Relaxed point defects in ScHf3C4 (Pm-3m)

Each is one defect in a periodic cell, named by the atoms that it adds and removes. Nearby atoms may have rearranged, and its site needn't be the most stable one. Unless it was free, the lattice is the bulk crystal's, which may come from another functional.

Ag in place of one C atom (AgC31Hf24Sc8), relaxed in r2SCAN:
64
Lattice="9.2817 0 0 0 9.2817 0 0 0 9.2817" pbc="T T T"
Ag 2.32 0 0
Sc 4.836 0 0
C 6.961 0 0
Sc 9.086 0 0
C 0.014 2.321 0
C 4.627 2.321 0
Hf 6.961 2.342 0
Hf 2.32 2.553 0
C 2.32 4.641 0
Sc 4.676 4.641 0
C 6.961 4.641 0
Sc 9.246 4.641 0
Hf 2.32 6.729 0
Hf 6.961 6.939 0
C 0.014 6.961 0
C 4.627 6.961 0
C 0.014 0 2.321
C 4.627 0 2.321
Hf 6.961 0 2.342
Hf 0.006 2.317 2.317
C 2.32 2.325 2.325
Hf 4.635 2.317 2.317
C 6.961 2.321 2.321
C 4.645 4.641 2.326
Hf 6.961 4.641 2.321
C 9.277 4.641 2.326
Hf 0.006 6.965 2.317
C 2.32 6.956 2.325
Hf 4.635 6.965 2.317
C 6.961 6.961 2.321
Hf 2.32 4.641 2.368
Hf 2.32 0 2.553
C 2.32 0 4.641
Sc 4.676 0 4.641
C 6.961 0 4.641
Sc 9.246 0 4.641
C 4.645 2.326 4.641
Hf 6.961 2.321 4.641
C 9.277 2.326 4.641
Hf 2.32 2.368 4.641
C 2.32 4.641 4.641
Sc 4.65 4.641 4.641
C 6.961 4.641 4.641
Sc 9.272 4.641 4.641
Hf 2.32 6.914 4.641
C 4.645 6.956 4.641
Hf 6.961 6.961 4.641
C 9.277 6.956 4.641
Hf 2.32 0 6.729
Hf 6.961 0 6.939
Hf 2.32 4.641 6.914
C 0.014 0 6.961
C 4.627 0 6.961
Hf 0.006 2.317 6.965
C 2.32 2.325 6.956
Hf 4.635 2.317 6.965
C 6.961 2.321 6.961
C 4.645 4.641 6.956
Hf 6.961 4.641 6.961
C 9.277 4.641 6.956
Hf 0.006 6.965 6.965
C 2.32 6.956 6.956
Hf 4.635 6.965 6.965
C 6.961 6.961 6.961
